Relaxed structures from a DFT study of the aqueous cleavage of the Si-O bond of Si(OSiH3)2(SiH3)-OSiH3 (a cluster model of silicon's native oxide) by F⁻; 3 further explicit waters

They can include metastable forms and fragments. Learned potentials proposed many of the starting structures.

The reactants' complex (1 F, 18 H, 6 O and 5 Si atoms, charge -1, singlet), relaxed in B3LYP-D4 in a continuum of water:
30
pbc="F F F"
Si -0.34 2.241 2.053
O 0.404 1.223 0.967
Si 0.236 0.772 -0.599
Si 2.308 0.247 -1.535
O -0.782 -0.516 -0.617
Si -1.458 -1.633 -1.641
O -0.46 2.005 -1.408
Si -1.758 2.646 -2.199
F 0.733 -2.522 2.598
O 1.035 -3.549 0.235
O -1.505 -1.244 2.2
O 2.371 -0.518 2.306
H -1.806 2.21 1.843
H 0.004 1.769 3.41
H 0.164 3.618 1.847
H 3.305 1.29 -1.184
H 2.168 0.182 -3.013
H 2.777 -1.071 -1.038
H -2.142 -2.648 -0.815
H -2.433 -0.943 -2.52
H -0.398 -2.251 -2.469
H -1.742 4.112 -1.993
H -1.649 2.337 -3.644
H -3.01 2.069 -1.657
H 1.532 -2.888 -0.269
H 0.926 -3.147 1.142
H -1.387 -0.909 1.296
H -0.658 -1.736 2.379
H 1.803 0.149 1.886
H 1.762 -1.295 2.439

An intermediate (1 F, 18 H, 6 O and 5 Si atoms, charge -1, singlet), relaxed in B3LYP-D4 in a continuum of water:
30
pbc="F F F"
Si 0.247 2.089 -2.195
O -0.015 0.993 -0.985
Si 1.063 0 -0.151
Si 1.971 -1.91 -1.169
O -0.259 -0.871 0.62
Si -0.643 -1.042 2.204
O 1.608 0.575 1.326
Si 2.86 1.53 1.798
F 2.421 0.868 -0.962
O -2.506 1.589 0.248
O -1.995 -1.979 -1.134
O -4.104 -0.734 0.115
H -1.097 2.544 -2.631
H 0.935 1.477 -3.356
H 1.007 3.272 -1.727
H 1.274 -3.192 -0.866
H 3.396 -2.094 -0.765
H 1.978 -1.77 -2.656
H -1.856 -1.897 2.269
H 0.436 -1.721 2.969
H -0.954 0.245 2.875
H 2.775 1.641 3.276
H 4.173 0.936 1.446
H 2.768 2.893 1.219
H -3.084 0.796 0.236
H -1.656 1.283 -0.128
H -1.849 -1.539 -1.985
H -1.322 -1.581 -0.524
H -3.406 -1.252 -0.357
H -4.168 -1.149 0.989

A reactant or product on its own (12 H, 3 O and 5 Si atoms, singlet), relaxed in B3LYP-D4 in a continuum of water:
20
pbc="F F F"
Si -0.172 -2.527 1.183
O -0.719 -0.987 0.946
Si -0.663 0.333 -0.017
Si -2.732 1.4 -0.045
O -0.246 -0.14 -1.525
Si 0.985 -0.308 -2.612
O 0.492 1.341 0.549
Si 1.853 1.47 1.474
H -1.317 -3.462 1.093
H 0.439 -2.609 2.529
H 0.837 -2.865 0.15
H -2.665 2.615 -0.897
H -3.118 1.797 1.334
H -3.767 0.484 -0.592
H 2.266 0.104 -1.988
H 0.702 0.543 -3.791
H 1.062 -1.728 -3.026
H 2.901 2.148 0.678
H 2.318 0.12 1.874
H 1.544 2.272 2.681
